Relaxed structures: P63/mmc Pt2Si3(0001) on P-3m1 CaMg2As2(0001)

9 cells of Pt2Si3(0001) on 7 of CaMg2As2(0001), with [1-210] along [5-4-10]; the film is strained by −2.0% and −2.0% in the plane and +1.7% along its normal. The learned potential PET-MAD placed the film on the substrate, for up to three pairs of terminations. DFT then relaxed up to 6 Å on each side of the interface, with the rest of the substrate held and the rest of the film rigid, and the same atoms of each slab alone.

The interface (42 As, 21 Ca, 42 Mg, 36 Pt and 54 Si atoms), relaxed in r2SCAN+rVV10:
195
Lattice="-2.1677 11.2638 0 -8.6709 -7.5092 0 0 0 44.8" pbc="T T F"
Mg -8.674 -2.499 6.774
Mg -4.338 -2.499 6.774
Mg -6.506 1.256 6.774
Mg -2.171 1.256 6.774
Mg -8.674 5.011 6.774
Mg -4.338 5.011 6.774
Mg -2.171 8.765 6.774
As -8.673 -5.003 7.393
As -6.505 -1.248 7.393
As -2.17 -1.248 7.393
As -8.673 2.506 7.393
As -4.337 2.506 7.393
As -6.505 6.261 7.393
As -2.17 6.261 7.393
Ca -8.667 -7.505 9.227
Ca -6.5 -3.75 9.227
Ca -8.667 0.004 9.227
Ca -4.332 0.004 9.227
Ca -6.5 3.759 9.227
Ca -2.164 3.759 9.227
Ca -4.332 7.513 9.227
As -8.671 -2.504 10.975
As -4.335 -2.504 10.975
As -6.503 1.251 10.975
As -2.167 1.251 10.975
As -8.671 5.006 10.975
As -4.335 5.006 10.975
As -2.167 8.76 10.975
Mg -8.671 -5.006 11.794
Mg -6.503 -1.251 11.794
Mg -2.168 -1.251 11.794
Mg -8.671 2.503 11.794
Mg -4.335 2.503 11.794
Mg -6.503 6.258 11.794
Mg -2.168 6.258 11.794
Mg -8.671 -2.503 13.696
Mg -4.335 -2.503 13.696
Mg -6.503 1.252 13.696
Mg -2.168 1.252 13.696
Mg -8.671 5.006 13.696
Mg -4.335 5.006 13.696
Mg -2.168 8.761 13.696
As -8.671 -5.006 14.514
As -6.503 -1.251 14.514
As -2.168 -1.251 14.514
As -8.671 2.503 14.514
As -4.335 2.503 14.514
As -6.503 6.258 14.514
As -2.168 6.258 14.514
Ca -6.503 -3.755 16.294
Ca -8.671 0 16.294
Ca -4.335 0 16.294
Ca 0 0 16.294
Ca -6.503 3.755 16.294
Ca -2.168 3.755 16.294
Ca -4.335 7.509 16.294
As -8.671 -2.503 18.074
As -4.335 -2.503 18.074
As -6.503 1.252 18.074
As -2.168 1.252 18.074
As -8.671 5.006 18.074
As -4.335 5.006 18.074
As -2.168 8.761 18.074
Mg -8.671 -5.006 18.893
Mg -6.503 -1.251 18.893
Mg -2.168 -1.251 18.893
Mg -8.671 2.503 18.893
Mg -4.335 2.503 18.893
Mg -6.503 6.258 18.893
Mg -2.168 6.258 18.893
Mg -8.671 -2.503 20.795
Mg -4.335 -2.503 20.795
Mg -6.503 1.252 20.795
Mg -2.168 1.252 20.795
Mg -8.671 5.006 20.795
Mg -4.335 5.006 20.795
Mg -2.168 8.761 20.795
As -8.668 -5.013 21.62
As -2.163 -1.252 21.62
As -8.674 2.505 21.607
As -4.337 2.503 21.599
As -6.497 6.258 21.601
As -2.172 6.252 21.596
As -6.5 -1.257 21.653
Ca -8.734 -0.006 23.347
Ca -6.455 -3.819 23.394
Ca -4.303 0.04 23.382
Ca -10.833 3.746 23.378
Ca -2.195 3.749 23.374
Ca -6.49 3.775 23.372
Ca -4.324 7.485 23.392
As -8.694 -2.604 25.091
As -6.573 1.311 25.077
As -2.247 1.291 25.124
As -8.585 5.025 25.138
As -4.327 5.001 25.077
As -2.153 8.658 25.101
As -4.264 -2.494 25.177
Mg -6.552 -1.215 25.615
Mg -8.666 -5.123 25.908
Mg -2.06 -1.218 25.912
Mg -8.744 2.532 25.873
Mg -4.546 2.57 26.2
Mg -2.115 6.105 26.211
Mg -6.399 6.28 26.21
Pt -4.293 5.007 27.712
Pt -1.683 8.372 27.738
Pt -8.92 -3.045 27.755
Pt -3.537 -2.627 27.818
Pt -2.738 1.326 27.752
Pt -6.946 1.536 27.823
Pt -8.346 5.168 27.876
Pt -0.11 0.04 27.997
Pt -6.29 -1.475 28.156
Si -2.437 3.66 28.329
Si -8.583 -0.733 28.432
Si -6.333 3.927 28.401
Si -3.802 7.279 28.363
Si -5.586 -3.696 28.512
Si -4.912 0.45 28.474
Si -8.291 -5.219 28.624
Si -2.186 -0.83 28.631
Si -8.957 2.686 28.642
Si -1.665 7.936 30.045
Si -9.179 -3.191 30.105
Si -3.065 1.459 30.069
Si -4.242 5.003 30.073
Si -3.291 -2.717 30.187
Si -6.82 2.022 30.175
Si -8.021 5.608 30.169
Si -0.054 0.05 30.404
Si -6.401 -1.348 30.512
Pt -8.089 -5.166 31.025
Pt -5.393 -3.492 31.012
Pt -8.729 -1.045 30.979
Pt -2.304 -0.626 31.023
Pt -5.072 0.615 30.97
Pt -9.111 2.254 31.035
Pt -2.567 3.557 31.004
Pt -6.292 4.219 31.013
Pt -3.703 7.154 30.976
Si -4.827 2.794 32.382
Si -2.03 5.564 32.378
Si -5.759 6.589 32.356
Si -2.78 9.174 32.388
Si -1.379 1.652 32.467
Si -8.534 4.213 32.527
Si -7.22 -3.344 32.611
Si -7.792 0.553 32.554
Si -4.197 -0.923 32.668
Pt -7.838 -5.437 33.739
Pt -4.948 -2.934 33.739
Pt -8.561 -1.682 33.739
Pt -2.058 -0.431 33.739
Pt -5.67 0.821 33.739
Pt -9.283 2.072 33.739
Pt -2.78 3.324 33.739
Pt -6.393 4.575 33.739
Pt -3.503 7.078 33.739
Si -9.283 -3.767 34.675
Si -6.393 -1.263 34.675
Si -10.006 -0.012 34.675
Si -3.503 1.24 34.675
Si -7.116 2.491 34.675
Si -10.728 3.743 34.675
Si -4.225 4.994 34.675
Si -7.838 6.246 34.675
Si -4.948 8.749 34.675
Si -7.844 -5.428 36.16
Si -4.954 -2.925 36.16
Si -8.567 -1.674 36.16
Si -2.064 -0.422 36.16
Si -5.676 0.829 36.16
Si -9.289 2.081 36.16
Si -2.786 3.332 36.16
Si -6.399 4.584 36.16
Si -3.509 7.087 36.16
Pt -9.289 -3.757 37.171
Pt -6.398 -1.254 37.171
Pt -10.011 -0.003 37.171
Pt -3.508 1.249 37.171
Pt -7.121 2.5 37.171
Pt -10.734 3.752 37.171
Pt -4.231 5.003 37.171
Pt -7.843 6.255 37.171
Pt -4.953 8.758 37.171
Si -7.121 -3.339 38.049
Si -4.231 -0.836 38.049
Si -7.844 0.416 38.049
Si -1.341 1.667 38.049
Si -4.954 2.919 38.049
Si -8.566 4.17 38.049
Si -2.063 5.422 38.049
Si -5.676 6.673 38.049
Si -2.786 9.176 38.049

The strained slab of P63/mmc Pt2Si3(0001) alone (36 Pt and 54 Si atoms), relaxed in r2SCAN+rVV10:
90
Lattice="-2.1677 11.2638 0 -8.6709 -7.5092 0 0 0 24" pbc="T T F"
Pt -6.754 -0.818 6.939
Pt -9.415 0.104 6.94
Pt -0.251 0.433 6.939
Pt -2.912 1.356 6.94
Pt -7.288 1.94 6.931
Pt -0.785 3.191 6.932
Pt -4.586 5.439 6.939
Pt -7.248 6.362 6.94
Pt -5.121 8.197 6.932
Si -8.7 -2.133 7.294
Si -2.197 -0.882 7.292
Si -6.532 4.125 7.292
Si -7.347 -5.338 7.361
Si -5.241 -2.563 7.359
Si -5.179 0.919 7.361
Si -9.576 2.443 7.359
Si -3.073 3.695 7.36
Si -3.012 7.177 7.361
Si -8.603 -7.392 9.217
Si -9.283 -3.824 9.196
Si -6.436 -1.134 9.217
Si -9.859 0.051 9.218
Si -3.356 1.302 9.218
Si -7.115 2.435 9.195
Si -4.268 5.124 9.217
Si -7.691 6.309 9.218
Si -4.947 8.692 9.195
Pt -7.708 -5.369 10.012
Pt -4.974 -2.811 10.011
Pt -8.561 -1.736 10.018
Pt -2.058 -0.484 10.019
Pt -5.541 0.889 10.012
Pt -9.309 2.195 10.011
Pt -2.807 3.447 10.011
Pt -6.393 4.522 10.019
Pt -3.373 7.147 10.012
Si -7.813 0.41 11.295
Si -1.31 1.662 11.295
Si -5.645 6.668 11.294
Si -7.088 -3.346 11.471
Si -4.2 -0.844 11.473
Si -4.92 2.911 11.471
Si -8.535 4.163 11.473
Si -2.032 5.414 11.473
Si -2.753 9.169 11.471
Pt -7.817 -5.46 12.756
Pt -4.927 -2.957 12.756
Pt -8.54 -1.705 12.756
Pt -2.037 -0.454 12.756
Pt -5.65 0.798 12.756
Pt -9.263 2.049 12.756
Pt -2.76 3.301 12.756
Pt -6.372 4.552 12.756
Pt -3.482 7.055 12.756
Si -9.263 -3.789 13.692
Si -6.372 -1.286 13.692
Si -9.985 -0.035 13.692
Si -3.482 1.217 13.692
Si -7.095 2.468 13.692
Si -10.708 3.72 13.692
Si -4.205 4.971 13.692
Si -7.817 6.223 13.692
Si -4.927 8.726 13.692
Si -7.824 -5.451 15.177
Si -4.933 -2.948 15.177
Si -8.546 -1.696 15.177
Si -2.043 -0.445 15.177
Si -5.656 0.807 15.177
Si -9.269 2.058 15.177
Si -2.766 3.31 15.177
Si -6.378 4.561 15.177
Si -3.488 7.064 15.177
Pt -9.268 -3.78 16.188
Pt -6.378 -1.277 16.188
Pt -9.991 -0.026 16.188
Pt -3.487 1.226 16.188
Pt -7.1 2.477 16.188
Pt -10.713 3.729 16.188
Pt -4.21 4.981 16.188
Pt -7.823 6.232 16.188
Pt -4.933 8.735 16.188
Si -7.101 -3.362 17.066
Si -4.21 -0.859 17.066
Si -7.823 0.393 17.066
Si -1.32 1.644 17.066
Si -4.933 2.896 17.066
Si -8.546 4.148 17.066
Si -2.043 5.399 17.066
Si -5.655 6.651 17.066
Si -2.765 9.154 17.066

The interface (42 As, 21 Ca, 42 Mg, 36 Pt and 54 Si atoms), relaxed in r2SCAN+rVV10:
195
Lattice="-2.1677 11.2638 0 -8.6709 -7.5092 0 0 0 44.8" pbc="T T F"
Mg -8.674 -2.499 6.637
Mg -4.338 -2.499 6.637
Mg -6.506 1.256 6.637
Mg -2.171 1.256 6.637
Mg -8.674 5.011 6.637
Mg -4.338 5.011 6.637
Mg -2.171 8.765 6.637
As -8.673 -5.003 7.256
As -6.505 -1.248 7.256
As -2.17 -1.248 7.256
As -8.673 2.506 7.256
As -4.337 2.506 7.256
As -6.505 6.261 7.256
As -2.17 6.261 7.256
Ca -8.667 -7.505 9.09
Ca -6.5 -3.75 9.09
Ca -8.667 0.004 9.09
Ca -4.332 0.004 9.09
Ca -6.5 3.759 9.09
Ca -2.164 3.759 9.09
Ca -4.332 7.513 9.09
As -8.671 -2.504 10.838
As -4.335 -2.504 10.838
As -6.503 1.251 10.838
As -2.167 1.251 10.838
As -8.671 5.006 10.838
As -4.335 5.006 10.838
As -2.167 8.76 10.838
Mg -8.671 -5.006 11.656
Mg -6.503 -1.251 11.656
Mg -2.168 -1.251 11.656
Mg -8.671 2.503 11.656
Mg -4.335 2.503 11.656
Mg -6.503 6.258 11.656
Mg -2.168 6.258 11.656
Mg -8.671 -2.503 13.558
Mg -4.335 -2.503 13.558
Mg -6.503 1.252 13.558
Mg -2.168 1.252 13.558
Mg -8.671 5.006 13.558
Mg -4.335 5.006 13.558
Mg -2.168 8.761 13.558
As -8.671 -5.006 14.377
As -6.503 -1.251 14.377
As -2.168 -1.251 14.377
As -8.671 2.503 14.377
As -4.335 2.503 14.377
As -6.503 6.258 14.377
As -2.168 6.258 14.377
Ca -6.503 -3.755 16.157
Ca -8.671 0 16.157
Ca -4.335 0 16.157
Ca 0 0 16.157
Ca -6.503 3.755 16.157
Ca -2.168 3.755 16.157
Ca -4.335 7.509 16.157
As -8.671 -2.503 17.937
As -4.335 -2.503 17.937
As -6.503 1.252 17.937
As -2.168 1.252 17.937
As -8.671 5.006 17.937
As -4.335 5.006 17.937
As -2.168 8.761 17.937
Mg -8.671 -5.006 18.756
Mg -6.503 -1.251 18.756
Mg -2.168 -1.251 18.756
Mg -8.671 2.503 18.756
Mg -4.335 2.503 18.756
Mg -6.503 6.258 18.756
Mg -2.168 6.258 18.756
Mg -8.671 -2.503 20.658
Mg -4.335 -2.503 20.658
Mg -6.503 1.252 20.658
Mg -2.168 1.252 20.658
Mg -8.671 5.006 20.658
Mg -4.335 5.006 20.658
Mg -2.168 8.761 20.658
As -8.68 -5 21.483
As -2.159 -1.263 21.467
As -6.497 -1.24 21.468
As -8.671 2.503 21.523
As -4.325 2.507 21.478
As -2.167 6.247 21.481
As -6.517 6.258 21.464
Ca -8.658 -0.022 23.236
Ca -0.024 0.004 23.242
Ca -6.487 3.779 23.235
Ca -6.548 -3.702 23.253
Ca -4.263 0.017 23.251
Ca -2.174 3.756 23.261
Ca -4.356 7.44 23.251
As -4.333 -2.5 24.935
As -8.583 -2.27 25.042
As -2.017 1.061 25.042
As -6.274 1.331 25.035
As -4.579 4.975 25.014
As -8.842 5.165 25.043
As -2.204 8.528 25.041
Mg -8.665 2.507 25.563
Mg -2.153 -1.45 25.804
Mg -6.337 -1.145 25.799
Mg -6.665 6.351 25.815
Mg -8.932 -4.712 25.928
Mg -3.947 2.599 25.935
Mg -2.309 5.871 25.935
Si -6.792 -5.482 27.485
Si -5.674 1.095 27.471
Si -2.678 8.122 27.482
Si -4.331 -2.491 27.667
Si -8.281 -1.815 27.673
Si -1.752 0.553 27.688
Si -5.168 4.995 27.729
Si -2.18 3.753 27.779
Si -8.654 2.499 28.007
Pt -8.495 -4.044 28.459
Pt -2.18 -1.717 28.456
Pt -6.11 -1.05 28.453
Pt -3.582 1.841 28.459
Pt -3.115 5.939 28.466
Pt -6.905 6.532 28.469
Pt -8.175 -7.008 28.656
Pt -9.341 0.158 28.652
Pt -6.292 3.033 28.671
Si -6.551 -3.109 29.766
Si -3.738 -0.296 29.78
Si -7.23 0.858 29.839
Si -7.959 4.563 29.785
Si -4.877 7.156 29.783
Si -2.135 9.592 29.831
Si -0.727 2.012 30.21
Si -4.365 3.384 30.192
Si -1.372 5.87 30.199
Pt -8.654 -3.305 31.237
Pt -5.729 -0.789 31.211
Pt -2.87 1.655 31.244
Pt -3.62 5.422 31.238
Pt -7.261 6.717 31.224
Pt -4.33 9.133 31.218
Pt -9.431 0.5 31.34
Pt -10.011 4.193 31.347
Pt -6.538 2.881 31.358
Si -7.205 -4.971 32.216
Si -4.333 -2.49 32.166
Si -7.913 -1.209 32.169
Si -1.419 -0.042 32.167
Si -5.042 1.247 32.204
Si -2.159 3.756 32.195
Si -5.812 5.033 32.173
Si -2.913 7.509 32.21
Si -8.667 2.507 32.285
Si -8.663 -3.333 33.704
Si -5.773 -0.83 33.704
Si -9.386 0.421 33.704
Si -2.883 1.673 33.704
Si -6.495 2.924 33.704
Si -10.108 4.176 33.704
Si -3.605 5.427 33.704
Si -7.218 6.679 33.704
Si -4.328 9.182 33.704
Pt -7.219 -5.004 34.631
Pt -4.329 -2.501 34.631
Pt -7.941 -1.249 34.631
Pt -1.438 0.002 34.631
Pt -5.051 1.254 34.631
Pt -8.664 2.505 34.631
Pt -2.161 3.757 34.631
Pt -5.774 5.009 34.631
Pt -2.884 7.512 34.631
Si -6.503 -2.903 36.059
Si -3.613 -0.4 36.059
Si -7.226 0.852 36.059
Si -0.723 2.103 36.059
Si -4.335 3.355 36.059
Si -7.948 4.606 36.059
Si -1.445 5.858 36.059
Si -5.058 7.109 36.059
Si -2.168 9.612 36.059
Pt -7.23 -4.983 37.373
Pt -4.34 -2.48 37.373
Pt -7.952 -1.229 37.373
Pt -1.449 0.023 37.373
Pt -5.062 1.274 37.373
Pt -8.675 2.526 37.373
Pt -2.172 3.777 37.373
Pt -5.785 5.029 37.373
Pt -2.894 7.532 37.373
Si -8.677 -3.315 38.132
Si -5.787 -0.812 38.132
Si -9.4 0.44 38.132
Si -2.896 1.691 38.132
Si -6.509 2.943 38.132
Si -10.122 4.194 38.132
Si -3.619 5.446 38.132
Si -7.232 6.697 38.132
Si -4.342 9.201 38.132

The strained slab of P63/mmc Pt2Si3(0001) alone (36 Pt and 54 Si atoms), relaxed in r2SCAN+rVV10:
90
Lattice="-2.1677 11.2638 0 -8.6709 -7.5092 0 0 0 24" pbc="T T F"
Si -7.211 -4.996 6.866
Si -4.321 -2.493 6.866
Si -7.934 -1.241 6.866
Si -1.43 0.01 6.866
Si -5.043 1.262 6.866
Si -8.656 2.513 6.866
Si -2.153 3.765 6.866
Si -5.766 5.016 6.866
Si -2.876 7.519 6.866
Pt -8.654 -3.321 7.575
Pt -5.764 -0.818 7.575
Pt -9.377 0.433 7.574
Pt -2.873 1.685 7.575
Pt -6.486 2.936 7.574
Pt -10.099 4.188 7.574
Pt -3.596 5.44 7.575
Pt -7.209 6.691 7.574
Pt -4.318 9.194 7.575
Si -6.492 -2.92 8.981
Si -3.602 -0.417 8.981
Si -7.215 0.834 8.981
Si -0.712 2.086 8.981
Si -4.324 3.337 8.981
Si -7.937 4.589 8.981
Si -1.434 5.84 8.981
Si -5.047 7.092 8.981
Si -2.157 9.595 8.981
Pt -8.672 -3.37 10.307
Pt -5.782 -0.867 10.307
Pt -9.395 0.384 10.307
Pt -2.892 1.636 10.307
Pt -6.504 2.887 10.307
Pt -10.117 4.139 10.307
Pt -3.614 5.39 10.307
Pt -7.227 6.642 10.307
Pt -4.337 9.145 10.307
Si -7.226 -5.038 11.247
Si -4.336 -2.535 11.247
Si -7.949 -1.284 11.247
Si -1.446 -0.032 11.247
Si -5.058 1.22 11.247
Si -8.671 2.471 11.247
Si -2.168 3.723 11.247
Si -5.781 4.974 11.247
Si -2.89 7.477 11.247
Si -8.655 -3.343 12.739
Si -5.765 -0.84 12.739
Si -9.378 0.411 12.739
Si -2.874 1.663 12.739
Si -6.487 2.914 12.739
Si -10.1 4.166 12.739
Si -3.597 5.417 12.739
Si -7.21 6.669 12.739
Si -4.32 9.172 12.739
Pt -7.211 -5.014 13.667
Pt -4.32 -2.51 13.667
Pt -7.933 -1.259 13.667
Pt -1.43 -0.007 13.667
Pt -5.043 1.244 13.667
Pt -8.656 2.496 13.667
Pt -2.153 3.747 13.667
Pt -5.766 4.999 13.667
Pt -2.875 7.502 13.667
Si -6.495 -2.913 15.094
Si -3.605 -0.41 15.094
Si -7.217 0.842 15.094
Si -0.714 2.093 15.094
Si -4.327 3.345 15.094
Si -7.94 4.596 15.094
Si -1.437 5.848 15.094
Si -5.05 7.099 15.094
Si -2.159 9.602 15.094
Pt -7.222 -4.993 16.409
Pt -4.331 -2.49 16.409
Pt -7.944 -1.239 16.409
Pt -1.441 0.013 16.409
Pt -5.054 1.264 16.409
Pt -8.667 2.516 16.409
Pt -2.164 3.768 16.409
Pt -5.777 5.019 16.409
Pt -2.886 7.522 16.409
Si -8.669 -3.325 17.168
Si -5.779 -0.822 17.168
Si -9.391 0.43 17.168
Si -2.888 1.682 17.168
Si -6.501 2.933 17.168
Si -10.114 4.185 17.168
Si -3.611 5.436 17.168
Si -7.224 6.688 17.168
Si -4.333 9.191 17.168

The interface (42 As, 21 Ca, 42 Mg, 36 Pt and 54 Si atoms), relaxed in r2SCAN+rVV10:
195
Lattice="-2.1677 11.2638 0 -8.6709 -7.5092 0 0 0 44.8" pbc="T T F"
Mg -8.674 -2.499 6.607
Mg -4.338 -2.499 6.607
Mg -6.506 1.256 6.607
Mg -2.171 1.256 6.607
Mg -8.674 5.011 6.607
Mg -4.338 5.011 6.607
Mg -2.171 8.765 6.607
As -8.673 -5.003 7.226
As -6.505 -1.248 7.226
As -2.17 -1.248 7.226
As -8.673 2.506 7.226
As -4.337 2.506 7.226
As -6.505 6.261 7.226
As -2.17 6.261 7.226
Ca -8.667 -7.505 9.06
Ca -6.5 -3.75 9.06
Ca -8.667 0.004 9.06
Ca -4.332 0.004 9.06
Ca -6.5 3.759 9.06
Ca -2.164 3.759 9.06
Ca -4.332 7.513 9.06
As -8.671 -2.504 10.808
As -4.335 -2.504 10.808
As -6.503 1.251 10.808
As -2.167 1.251 10.808
As -8.671 5.006 10.808
As -4.335 5.006 10.808
As -2.167 8.76 10.808
Mg -8.671 -5.006 11.626
Mg -6.503 -1.251 11.626
Mg -2.168 -1.251 11.626
Mg -8.671 2.503 11.626
Mg -4.335 2.503 11.626
Mg -6.503 6.258 11.626
Mg -2.168 6.258 11.626
Mg -8.671 -2.503 13.528
Mg -4.335 -2.503 13.528
Mg -6.503 1.252 13.528
Mg -2.168 1.252 13.528
Mg -8.671 5.006 13.528
Mg -4.335 5.006 13.528
Mg -2.168 8.761 13.528
As -8.671 -5.006 14.347
As -6.503 -1.251 14.347
As -2.168 -1.251 14.347
As -8.671 2.503 14.347
As -4.335 2.503 14.347
As -6.503 6.258 14.347
As -2.168 6.258 14.347
Ca -6.503 -3.755 16.127
Ca -8.671 0 16.127
Ca -4.335 0 16.127
Ca 0 0 16.127
Ca -6.503 3.755 16.127
Ca -2.168 3.755 16.127
Ca -4.335 7.509 16.127
As -8.671 -2.503 17.907
As -4.335 -2.503 17.907
As -6.503 1.252 17.907
As -2.168 1.252 17.907
As -8.671 5.006 17.907
As -4.335 5.006 17.907
As -2.168 8.761 17.907
Mg -8.671 -5.006 18.725
Mg -6.503 -1.251 18.725
Mg -2.168 -1.251 18.725
Mg -8.671 2.503 18.725
Mg -4.335 2.503 18.725
Mg -6.503 6.258 18.725
Mg -2.168 6.258 18.725
Mg -8.671 -2.503 20.627
Mg -4.335 -2.503 20.627
Mg -6.503 1.252 20.627
Mg -2.168 1.252 20.627
Mg -8.671 5.006 20.627
Mg -4.335 5.006 20.627
Mg -2.168 8.761 20.627
As -8.687 -5.015 21.422
As -6.488 -1.232 21.444
As -8.654 2.496 21.418
As -2.179 6.249 21.405
As -2.196 -1.251 21.462
As -4.334 2.493 21.49
As -6.475 6.267 21.474
Ca -8.719 -0.009 23.135
Ca -6.512 -3.719 23.184
Ca -6.5 3.746 23.213
Ca -2.162 3.786 23.207
Ca -4.243 7.496 23.188
Ca -2.171 11.227 23.164
Ca -4.372 -0.029 23.339
As -8.668 -2.535 24.694
As -8.648 5.02 24.718
As -2.192 8.76 24.755
As -2.155 1.079 25.198
As -6.495 1.419 25.198
As -4.12 4.995 25.223
As -4.598 -2.411 25.279
Mg -8.577 -5.029 25.628
Mg -8.809 2.62 25.707
Mg -6.513 6.234 25.658
Mg -1.89 6.373 25.825
Mg -4.196 2.494 25.925
Mg -2.186 -1.511 25.954
Mg -7.033 -1.041 26.026
Si -5.141 -2.059 27.701
Si -2.418 0.8 27.691
Si -6.264 1.755 27.688
Si -3.411 4.554 27.733
Si -9.054 -0.569 27.967
Si -9.816 3.167 28.034
Si -8.282 -4.231 28.057
Si -6.914 5.572 28.076
Si -3.83 8.113 28.058
Pt -4.049 2.346 28.683
Pt -3.127 -1.313 28.801
Pt -6.737 -0.354 28.779
Pt -7.55 3.429 28.943
Pt -1.226 4.858 28.93
Pt -6.093 -3.909 29.014
Pt -0.367 1.141 28.965
Pt -4.723 6.109 29.031
Pt -1.738 8.586 29.131
Si -4.652 0.258 29.816
Si -3.929 -3.396 29.896
Si -7.67 -2.31 29.878
Si -8.176 1.334 29.889
Si -1.893 2.75 29.858
Si -5.415 3.993 29.896
Si -8.977 5.203 29.862
Si -3.187 10.296 29.944
Si -2.561 6.526 29.996
Si -3.197 -1.375 31.322
Si -6.794 -0.277 31.308
Si -3.99 2.33 31.257
Si -6.114 -3.935 31.429
Si -0.34 1.123 31.406
Si -7.564 3.515 31.387
Si -1.133 4.817 31.385
Si -4.719 6.101 31.455
Si -1.753 8.604 31.515
Pt -7.62 -2.299 32.328
Pt -4.674 0.254 32.292
Pt -8.216 1.412 32.34
Pt -1.843 2.737 32.327
Pt -5.403 3.985 32.338
Pt -8.989 5.21 32.323
Pt -6.118 7.813 32.348
Pt -2.529 6.506 32.391
Pt -3.223 10.281 32.366
Si -8.292 -4.342 33.71
Si -5.402 -1.839 33.71
Si -9.015 -0.587 33.71
Si -2.511 0.664 33.71
Si -6.124 1.916 33.71
Si -9.737 3.167 33.71
Si -3.234 4.419 33.71
Si -6.847 5.67 33.71
Si -3.957 8.173 33.71
Pt -7.571 -2.253 35.08
Pt -4.681 0.25 35.08
Pt -8.294 1.502 35.08
Pt -1.791 2.753 35.08
Pt -5.403 4.005 35.08
Pt -9.016 5.256 35.08
Pt -2.513 6.508 35.08
Pt -6.126 7.759 35.08
Pt -3.236 10.262 35.08
Si -6.126 -3.922 35.898
Si -3.236 -1.419 35.898
Si -6.849 -0.167 35.898
Si -0.346 1.084 35.898
Si -3.959 2.336 35.898
Si -7.571 3.587 35.898
Si -1.068 4.839 35.898
Si -4.681 6.09 35.898
Si -1.791 8.593 35.898
Si -7.574 -2.259 37.576
Si -4.683 0.244 37.576
Si -8.296 1.496 37.576
Si -1.793 2.747 37.576
Si -5.406 3.999 37.576
Si -9.019 5.25 37.576
Si -2.515 6.502 37.576
Si -6.128 7.754 37.576
Si -3.238 10.257 37.576
Pt -6.128 -3.927 38.245
Pt -3.238 -1.424 38.245
Pt -6.851 -0.173 38.245
Pt -0.347 1.079 38.245
Pt -3.96 2.33 38.245
Pt -7.573 3.582 38.245
Pt -1.07 4.834 38.245
Pt -4.683 6.085 38.245
Pt -1.792 8.588 38.245

The strained slab of P63/mmc Pt2Si3(0001) alone (36 Pt and 54 Si atoms), relaxed in r2SCAN+rVV10:
90
Lattice="-2.1677 11.2638 0 -8.6709 -7.5092 0 0 0 24" pbc="T T F"
Si -8.289 -4.351 6.966
Si -5.399 -1.848 6.966
Si -9.012 -0.596 6.966
Si -2.509 0.655 6.966
Si -6.122 1.907 6.966
Si -9.735 3.158 6.966
Si -3.231 4.41 6.966
Si -6.844 5.662 6.966
Si -3.954 8.165 6.966
Pt -6.122 -3.936 7.784
Pt -3.232 -1.433 7.784
Pt -6.845 -0.182 7.784
Pt -0.342 1.07 7.784
Pt -3.955 2.321 7.784
Pt -7.568 3.573 7.784
Pt -1.064 4.824 7.784
Pt -4.677 6.076 7.784
Pt -1.787 8.579 7.784
Si -7.568 -2.269 8.781
Si -4.678 0.234 8.781
Si -8.291 1.486 8.781
Si -1.787 2.737 8.781
Si -5.4 3.989 8.781
Si -9.013 5.24 8.781
Si -2.51 6.492 8.781
Si -6.123 7.743 8.781
Si -3.233 10.246 8.781
Si -6.121 -3.934 10.285
Si -3.231 -1.431 10.285
Si -6.844 -0.18 10.285
Si -0.341 1.072 10.285
Si -3.954 2.323 10.285
Si -7.567 3.575 10.285
Si -1.063 4.827 10.285
Si -4.676 6.078 10.285
Si -1.786 8.581 10.285
Pt -7.569 -2.273 11.19
Pt -4.678 0.23 11.19
Pt -8.291 1.482 11.19
Pt -1.788 2.734 11.19
Pt -5.401 3.985 11.19
Pt -9.014 5.237 11.19
Pt -2.511 6.488 11.19
Pt -6.124 7.74 11.19
Pt -3.233 10.243 11.19
Si -8.293 -4.358 12.563
Si -5.403 -1.855 12.563
Si -9.016 -0.603 12.563
Si -2.513 0.648 12.563
Si -6.126 1.9 12.563
Si -9.738 3.151 12.563
Si -3.235 4.403 12.563
Si -6.848 5.654 12.563
Si -3.958 8.157 12.563
Pt -7.572 -2.269 13.933
Pt -4.682 0.234 13.933
Pt -8.295 1.486 13.933
Pt -1.792 2.737 13.933
Pt -5.405 3.989 13.933
Pt -9.018 5.24 13.933
Pt -2.514 6.492 13.933
Pt -6.127 7.743 13.933
Pt -3.237 10.246 13.933
Si -6.128 -3.938 14.75
Si -3.237 -1.435 14.75
Si -6.85 -0.183 14.75
Si -0.347 1.068 14.75
Si -3.96 2.32 14.75
Si -7.573 3.571 14.75
Si -1.069 4.823 14.75
Si -4.682 6.074 14.75
Si -1.792 8.577 14.75
Si -7.575 -2.275 16.428
Si -4.684 0.228 16.428
Si -8.297 1.48 16.428
Si -1.794 2.732 16.428
Si -5.407 3.983 16.428
Si -9.02 5.235 16.428
Si -2.517 6.486 16.428
Si -6.13 7.738 16.428
Si -3.239 10.241 16.428
Pt -6.129 -3.943 17.098
Pt -3.239 -1.44 17.098
Pt -6.852 -0.188 17.098
Pt -0.348 1.063 17.098
Pt -3.961 2.315 17.098
Pt -7.574 3.566 17.098
Pt -1.071 4.818 17.098
Pt -4.684 6.069 17.098
Pt -1.794 8.572 17.098
